Relaxed structures from a DFT study of interstitial Ru at the Lomer edge dislocation in Si (Fd-3m)

They can include metastable forms and reference structures, such as a clean host or a free molecule. Learned potentials proposed many of the starting structures, and made any amorphous part.

The defect in the dipole's cell (RuSi560, charge +2), relaxed in r2SCAN:
561
Lattice="19.118 -19.3038 -1.9265 19.1181 19.3038 1.9234 0 0 15.3992" pbc="T T T"
Si 19.183 -17.249 -0.003
Si 21.203 -15.867 -0.004
Si 17.37 -15.843 -0.003
Si 15.893 -11.677 -0.005
Si 19.624 -11.742 -0.006
Si 23.466 -11.737 -0.006
Si 12.119 -11.553 -0.005
Si 25.448 -10.377 -0.007
Si 10.198 -10.276 -0.002
Si 14.05 -10.291 -0.005
Si 17.784 -10.315 -0.007
Si 21.548 -10.35 -0.007
Si 8.269 -6.461 -0.002
Si 12.114 -6.463 -0.004
Si 15.826 -6.303 -0.006
Si 19.535 -6.188 -0.009
Si 23.399 -6.178 -0.012
Si 27.36 -6.055 -0.011
Si 31.288 -6.059 -0.013
Si 10.194 -5.23 -0.002
Si 6.486 -5.013 -0.001
Si 13.902 -5.013 -0.004
Si 17.586 -4.807 -0.006
Si 21.407 -4.804 -0.011
Si 25.296 -4.763 -0.017
Si 33.336 -4.744 -0.005
Si 29.332 -4.608 -0.02
Si 9.001 -1.237 -0.002
Si 11.383 -1.238 -0.002
Si 5.405 -0.76 -0.001
Si 14.978 -0.759 -0.005
Si 1.531 -0.706 -0.001
Si 18.858 -0.702 -0.004
Si 22.747 -0.65 0.002
Si 35.892 -0.666 -0.004
Si 26.676 -0.591 0.004
Si 31.947 -0.545 -0.002
Si 25.684 3.845 1.828
Si 18.834 -18.592 1.922
Si 17.568 -14.487 1.92
Si 21.386 -14.497 1.92
Si 19.522 -13.109 1.919
Si 23.389 -13.139 1.919
Si 15.817 -12.991 1.919
Si 10.192 -8.996 1.921
Si 14.049 -9.006 1.92
Si 17.785 -8.979 1.918
Si 21.551 -8.959 1.918
Si 25.451 -8.944 1.918
Si 29.317 -8.94 1.918
Si 8.26 -7.734 1.924
Si 12.132 -7.736 1.922
Si 15.898 -7.617 1.919
Si 19.633 -7.557 1.917
Si 23.472 -7.578 1.916
Si 27.38 -7.499 1.917
Si 10.192 -3.986 1.923
Si 6.58 -3.713 1.924
Si 13.803 -3.714 1.921
Si 17.392 -3.45 1.919
Si 21.227 -3.432 1.915
Si 25.183 -3.378 1.909
Si 33.463 -3.346 1.921
Si 29.352 -3.166 1.9
Si 8.504 -2.471 1.923
Si 11.882 -2.47 1.923
Si 4.981 -2.092 1.924
Si 15.407 -2.09 1.92
Si 19.214 -2.046 1.919
Si 23.09 -2.032 1.907
Si 27.125 -1.996 1.885
Si 35.562 -2.019 1.921
Si 31.566 -1.903 1.919
Si 7.935 1.897 1.923
Si 12.454 1.897 1.922
Si 3.929 2.023 1.923
Si 16.467 2.022 1.921
Si 20.344 2.069 1.916
Si 34.495 2.101 1.921
Si 27.568 2.458 1.916
Si 30.966 2.492 1.924
Si 10.193 3.11 1.922
Si 6.037 3.343 1.922
Si 14.354 3.341 1.923
Si 18.315 3.441 1.922
Si 22.165 3.491 1.925
Si 32.898 3.727 1.918
Si 29.256 3.993 1.933
Si 8.257 7.476 1.921
Si 12.133 7.476 1.921
Si 16.039 7.567 1.921
Si 19.874 7.572 1.918
Si 23.601 7.644 1.918
Si 27.373 7.771 1.924
Si 10.195 8.916 1.92
Si 14.058 8.927 1.92
Si 17.95 8.962 1.92
Si 21.713 9.001 1.918
Si 25.45 9.028 1.923
Si 23.675 13.005 1.922
Si 16.11 13.136 1.922
Si 19.971 13.117 1.922
Si 18.106 14.502 1.922
Si 21.921 14.497 1.922
Si 24.122 2.101 1.969
Si 19.184 -17.248 3.845
Si 21.203 -15.867 3.845
Si 17.371 -15.843 3.844
Si 15.892 -11.677 3.844
Si 19.624 -11.742 3.844
Si 23.466 -11.737 3.844
Si 12.119 -11.553 3.844
Si 25.448 -10.377 3.844
Si 10.199 -10.274 3.847
Si 14.05 -10.291 3.844
Si 17.784 -10.316 3.843
Si 21.549 -10.349 3.843
Si 8.269 -6.461 3.848
Si 12.114 -6.464 3.846
Si 15.826 -6.304 3.844
Si 19.536 -6.189 3.842
Si 23.401 -6.177 3.842
Si 27.361 -6.056 3.844
Si 31.285 -6.056 3.845
Si 10.194 -5.23 3.848
Si 6.486 -5.013 3.849
Si 13.903 -5.014 3.846
Si 17.587 -4.808 3.843
Si 21.408 -4.804 3.841
Si 25.3 -4.763 3.842
Si 33.336 -4.745 3.845
Si 29.328 -4.602 3.844
Si 9.002 -1.237 3.848
Si 11.384 -1.238 3.848
Si 5.405 -0.76 3.848
Si 14.982 -0.758 3.844
Si 1.53 -0.705 3.848
Si 18.871 -0.698 3.842
Si 22.738 -0.675 3.834
Si 26.772 -0.75 3.847
Si 35.887 -0.664 3.845
Si 31.93 -0.541 3.845
Si 7.54 0.549 3.848
Si 12.848 0.549 3.846
Si 3.594 0.671 3.848
Si 16.802 0.671 3.846
Si 20.693 0.73 3.843
Si 34.073 0.765 3.844
Si 28.071 1.176 3.844
Si 30.471 1.26 3.846
Ru 25.807 2.549 3.833
Si 10.193 4.57 3.846
Si 6.165 4.739 3.846
Si 14.22 4.738 3.846
Si 18.11 4.809 3.846
Si 21.905 4.836 3.844
Si 33.004 5.027 3.843
Si 25.562 5.082 3.834
Si 29.285 5.255 3.843
Si 8.229 6.031 3.846
Si 12.156 6.03 3.846
Si 16.109 6.167 3.846
Si 19.963 6.21 3.846
Si 23.645 6.341 3.85
Si 31.221 6.475 3.843
Si 21.717 10.332 3.846
Si 25.449 10.31 3.847
Si 14.062 10.36 3.846
Si 17.953 10.351 3.847
Si 16.035 11.734 3.847
Si 19.872 11.75 3.847
Si 23.605 11.694 3.848
Si 12.136 11.806 3.844
Si 18.287 15.872 3.848
Si 22.113 15.851 3.847
Si 20.301 17.255 3.847
Si 24.685 0.543 3.852
Si 27.375 6.498 3.85
Si 24.113 2.098 5.718
Si 18.838 -18.591 5.771
Si 17.572 -14.488 5.769
Si 21.389 -14.498 5.77
Si 19.525 -13.109 5.769
Si 23.391 -13.139 5.769
Si 15.824 -12.989 5.769
Si 10.192 -8.997 5.772
Si 14.048 -9.007 5.769
Si 17.785 -8.98 5.768
Si 21.551 -8.959 5.768
Si 25.451 -8.944 5.77
Si 29.317 -8.94 5.77
Si 8.26 -7.735 5.774
Si 12.132 -7.737 5.772
Si 15.898 -7.618 5.769
Si 19.633 -7.558 5.767
Si 23.471 -7.578 5.769
Si 27.38 -7.499 5.771
Si 10.193 -3.986 5.772
Si 6.58 -3.712 5.773
Si 13.803 -3.713 5.77
Si 17.392 -3.45 5.765
Si 21.228 -3.43 5.764
Si 25.183 -3.377 5.774
Si 33.464 -3.346 5.769
Si 29.354 -3.168 5.79
Si 8.504 -2.47 5.772
Si 11.882 -2.47 5.772
Si 4.981 -2.091 5.774
Si 15.407 -2.089 5.769
Si 19.214 -2.045 5.767
Si 23.091 -2.028 5.771
Si 27.129 -2 5.805
Si 35.562 -2.019 5.769
Si 31.567 -1.903 5.771
Si 7.935 1.897 5.772
Si 12.453 1.897 5.771
Si 3.929 2.023 5.772
Si 16.465 2.022 5.77
Si 20.341 2.066 5.769
Si 34.497 2.101 5.767
Si 27.575 2.46 5.769
Si 30.969 2.492 5.766
Si 10.193 3.11 5.771
Si 6.037 3.343 5.771
Si 14.353 3.342 5.771
Si 18.312 3.44 5.77
Si 22.156 3.49 5.765
Si 32.9 3.729 5.77
Si 29.261 3.994 5.754
Si 8.257 7.477 5.771
Si 12.133 7.476 5.771
Si 16.039 7.567 5.772
Si 19.874 7.572 5.774
Si 23.6 7.647 5.775
Si 27.375 7.774 5.77
Si 10.195 8.917 5.771
Si 14.058 8.928 5.772
Si 17.95 8.962 5.773
Si 21.712 9.002 5.776
Si 25.45 9.028 5.773
Si 23.675 13.005 5.773
Si 16.111 13.135 5.772
Si 19.971 13.116 5.772
Si 18.106 14.502 5.772
Si 21.921 14.496 5.773
Si 25.683 3.824 5.853
Si 19.191 -17.25 7.696
Si 21.208 -15.867 7.695
Si 17.382 -15.843 7.694
Si 15.894 -11.678 7.696
Si 19.625 -11.742 7.694
Si 23.466 -11.738 7.694
Si 12.121 -11.558 7.693
Si 25.448 -10.377 7.695
Si 10.205 -10.273 7.7
Si 14.05 -10.294 7.694
Si 17.785 -10.316 7.695
Si 21.549 -10.35 7.694
Si 8.269 -6.46 7.698
Si 12.114 -6.463 7.696
Si 15.826 -6.304 7.693
Si 19.535 -6.187 7.69
Si 23.399 -6.179 7.696
Si 27.36 -6.055 7.698
Si 31.289 -6.06 7.703
Si 10.194 -5.229 7.698
Si 6.486 -5.012 7.699
Si 13.903 -5.013 7.695
Si 17.586 -4.807 7.691
Si 21.408 -4.802 7.691
Si 25.296 -4.763 7.701
Si 33.336 -4.743 7.696
Si 29.333 -4.61 7.71
Si 9.001 -1.237 7.697
Si 11.383 -1.238 7.697
Si 5.405 -0.76 7.698
Si 14.978 -0.759 7.694
Si 1.532 -0.705 7.698
Si 18.858 -0.702 7.69
Si 22.747 -0.652 7.677
Si 35.893 -0.665 7.694
Si 26.678 -0.592 7.681
Si 31.949 -0.546 7.692
Si 7.54 0.549 7.697
Si 12.845 0.549 7.696
Si 3.595 0.671 7.698
Si 16.794 0.671 7.695
Si 20.681 0.715 7.689
Si 24.578 0.773 7.661
Si 34.083 0.767 7.693
Si 28.1 1.218 7.687
Si 30.485 1.243 7.686
Si 10.194 4.569 7.696
Si 6.166 4.739 7.696
Si 14.222 4.737 7.696
Si 18.116 4.807 7.695
Si 21.928 4.826 7.697
Si 33.013 5.028 7.693
Si 29.301 5.234 7.687
Si 8.23 6.031 7.696
Si 12.157 6.03 7.696
Si 16.113 6.165 7.696
Si 19.977 6.203 7.698
Si 23.666 6.341 7.704
Si 27.416 6.516 7.703
Si 31.226 6.471 7.689
Si 21.714 10.335 7.699
Si 25.449 10.31 7.698
Si 14.061 10.36 7.697
Si 17.953 10.351 7.698
Si 16.034 11.734 7.698
Si 23.605 11.694 7.699
Si 12.136 11.806 7.699
Si 19.869 11.752 7.699
Si 18.286 15.872 7.696
Si 22.113 15.852 7.697
Si 20.301 17.256 7.697
Si 25.614 5.09 7.756
Si 18.841 -18.591 9.621
Si 17.573 -14.488 9.62
Si 21.389 -14.498 9.62
Si 19.525 -13.11 9.619
Si 23.391 -13.139 9.619
Si 15.822 -12.994 9.619
Si 10.195 -8.992 9.622
Si 14.048 -9.009 9.619
Si 17.787 -8.977 9.619
Si 21.55 -8.96 9.619
Si 25.45 -8.944 9.62
Si 29.317 -8.94 9.621
Si 8.261 -7.733 9.624
Si 12.136 -7.733 9.623
Si 15.897 -7.618 9.619
Si 19.634 -7.554 9.618
Si 23.47 -7.579 9.62
Si 27.379 -7.499 9.622
Si 10.191 -3.985 9.622
Si 6.579 -3.711 9.623
Si 13.802 -3.714 9.62
Si 17.389 -3.451 9.616
Si 21.226 -3.423 9.61
Si 25.171 -3.353 9.617
Si 33.46 -3.344 9.619
Si 29.324 -3.129 9.621
Si 8.503 -2.47 9.622
Si 11.881 -2.47 9.622
Si 4.98 -2.09 9.623
Si 15.405 -2.089 9.619
Si 19.209 -2.044 9.616
Si 23.079 -2.01 9.61
Si 35.561 -2.017 9.62
Si 27.071 -1.914 9.622
Si 31.564 -1.897 9.619
Si 7.935 1.897 9.622
Si 12.449 1.897 9.621
Si 3.932 2.023 9.622
Si 16.454 2.021 9.62
Si 20.317 2.053 9.616
Si 24.12 2.094 9.603
Si 34.514 2.098 9.618
Si 27.624 2.467 9.612
Si 30.995 2.475 9.613
Si 10.191 3.11 9.621
Si 6.039 3.343 9.621
Si 14.347 3.341 9.621
Si 18.301 3.435 9.619
Si 22.135 3.458 9.615
Si 25.714 3.724 9.63
Si 32.917 3.722 9.615
Si 29.308 3.989 9.614
Si 8.257 7.476 9.621
Si 12.134 7.475 9.621
Si 16.04 7.566 9.622
Si 19.876 7.567 9.624
Si 23.603 7.645 9.631
Si 27.383 7.774 9.632
Si 10.196 8.916 9.622
Si 14.059 8.926 9.622
Si 17.952 8.959 9.623
Si 21.713 9 9.625
Si 25.455 9.026 9.624
Si 23.675 13.007 9.622
Si 16.11 13.137 9.622
Si 19.97 13.119 9.622
Si 18.105 14.504 9.622
Si 21.921 14.498 9.622
Si 19.191 -17.25 11.547
Si 21.208 -15.867 11.545
Si 17.381 -15.843 11.545
Si 15.893 -11.679 11.543
Si 19.623 -11.743 11.544
Si 23.466 -11.739 11.544
Si 12.12 -11.559 11.546
Si 21.547 -10.352 11.543
Si 25.448 -10.379 11.544
Si 10.205 -10.274 11.545
Si 14.05 -10.294 11.546
Si 17.784 -10.316 11.542
Si 8.268 -6.46 11.548
Si 12.114 -6.462 11.548
Si 15.826 -6.303 11.543
Si 19.538 -6.182 11.541
Si 23.399 -6.172 11.542
Si 27.356 -6.047 11.543
Si 31.28 -6.049 11.544
Si 10.194 -5.229 11.548
Si 6.485 -5.012 11.548
Si 13.903 -5.012 11.547
Si 17.586 -4.806 11.542
Si 21.41 -4.793 11.541
Si 25.294 -4.75 11.542
Si 33.333 -4.741 11.545
Si 29.319 -4.588 11.544
Si 9 -1.237 11.547
Si 11.382 -1.238 11.547
Si 5.406 -0.76 11.548
Si 14.975 -0.76 11.544
Si 1.534 -0.706 11.548
Si 18.853 -0.705 11.542
Si 22.733 -0.663 11.539
Si 35.898 -0.666 11.545
Si 26.674 -0.556 11.543
Si 31.96 -0.548 11.544
Si 7.54 0.549 11.547
Si 12.843 0.549 11.546
Si 3.597 0.671 11.548
Si 16.791 0.67 11.545
Si 20.672 0.713 11.543
Si 24.548 0.767 11.544
Si 34.09 0.766 11.544
Si 28.128 1.237 11.54
Si 30.507 1.244 11.544
Si 10.194 4.568 11.546
Si 6.166 4.738 11.546
Si 14.222 4.737 11.546
Si 18.116 4.804 11.545
Si 21.932 4.811 11.543
Si 25.606 5.038 11.535
Si 33.011 5.02 11.543
Si 29.307 5.234 11.542
Si 8.23 6.03 11.546
Si 12.157 6.029 11.546
Si 16.114 6.163 11.546
Si 19.98 6.194 11.546
Si 23.678 6.319 11.546
Si 27.399 6.483 11.546
Si 31.23 6.471 11.543
Si 21.714 10.337 11.546
Si 25.449 10.313 11.545
Si 14.063 10.357 11.549
Si 17.952 10.351 11.547
Si 16.034 11.735 11.547
Si 23.605 11.696 11.548
Si 19.869 11.753 11.547
Si 18.285 15.874 11.546
Si 22.112 15.853 11.547
Si 20.3 17.257 11.546
Si 12.138 11.802 11.551
Si 25.714 3.721 13.44
Si 18.837 -18.591 13.472
Si 17.572 -14.488 13.471
Si 21.388 -14.498 13.47
Si 19.524 -13.11 13.47
Si 23.39 -13.139 13.469
Si 15.824 -12.99 13.469
Si 10.19 -8.998 13.471
Si 14.048 -9.006 13.469
Si 17.785 -8.978 13.466
Si 21.549 -8.96 13.466
Si 25.45 -8.944 13.467
Si 29.317 -8.94 13.467
Si 8.259 -7.735 13.473
Si 12.131 -7.737 13.472
Si 15.898 -7.616 13.469
Si 19.633 -7.556 13.465
Si 23.47 -7.579 13.464
Si 27.379 -7.499 13.465
Si 10.192 -3.985 13.473
Si 6.579 -3.712 13.473
Si 13.803 -3.712 13.471
Si 17.389 -3.45 13.468
Si 21.227 -3.422 13.47
Si 25.171 -3.352 13.465
Si 33.46 -3.344 13.471
Si 29.324 -3.129 13.467
Si 8.503 -2.47 13.473
Si 11.881 -2.47 13.472
Si 4.98 -2.091 13.473
Si 15.405 -2.088 13.47
Si 19.21 -2.044 13.469
Si 23.079 -2.008 13.47
Si 35.561 -2.018 13.47
Si 27.072 -1.914 13.464
Si 31.564 -1.897 13.47
Si 7.935 1.897 13.472
Si 12.449 1.896 13.471
Si 3.932 2.022 13.473
Si 16.454 2.021 13.47
Si 20.317 2.053 13.468
Si 24.118 2.093 13.482
Si 34.513 2.098 13.47
Si 27.624 2.466 13.468
Si 30.995 2.474 13.476
Si 10.191 3.109 13.471
Si 6.039 3.343 13.472
Si 14.348 3.341 13.471
Si 18.301 3.435 13.471
Si 22.135 3.459 13.474
Si 32.917 3.721 13.472
Si 29.308 3.989 13.47
Si 8.257 7.475 13.471
Si 12.134 7.474 13.471
Si 16.042 7.564 13.471
Si 19.877 7.567 13.467
Si 23.603 7.645 13.459
Si 27.381 7.773 13.457
Si 10.196 8.914 13.471
Si 14.062 8.923 13.471
Si 17.953 8.959 13.47
Si 21.713 9 13.468
Si 25.454 9.027 13.47
Si 23.674 13.007 13.472
Si 16.108 13.138 13.471
Si 19.969 13.12 13.471
Si 18.104 14.504 13.472
Si 21.92 14.498 13.472
Si 25.614 5.088 15.309
Si 7.54 0.549 15.397
Si 12.845 0.549 15.396
Si 3.595 0.671 15.398
Si 16.795 0.671 15.396
Si 20.682 0.716 15.397
Si 24.58 0.776 15.43
Si 34.082 0.767 15.395
Si 28.096 1.22 15.397
Si 30.482 1.244 15.403
Si 10.194 4.569 15.396
Si 6.166 4.739 15.396
Si 14.223 4.737 15.396
Si 18.117 4.807 15.395
Si 21.928 4.825 15.389
Si 33.014 5.027 15.393
Si 29.3 5.232 15.398
Si 8.23 6.03 15.396
Si 12.158 6.029 15.396
Si 16.114 6.164 15.397
Si 19.978 6.203 15.394
Si 23.668 6.341 15.389
Si 27.417 6.515 15.391
Si 31.227 6.47 15.398
Si 21.714 10.335 15.393
Si 25.448 10.309 15.395
Si 14.063 10.358 15.393
Si 17.953 10.351 15.394
Si 16.034 11.734 15.395
Si 23.605 11.694 15.396
Si 12.138 11.803 15.391
Si 19.87 11.752 15.395
Si 18.285 15.873 15.397
Si 22.112 15.852 15.397
Si 20.3 17.257 15.397
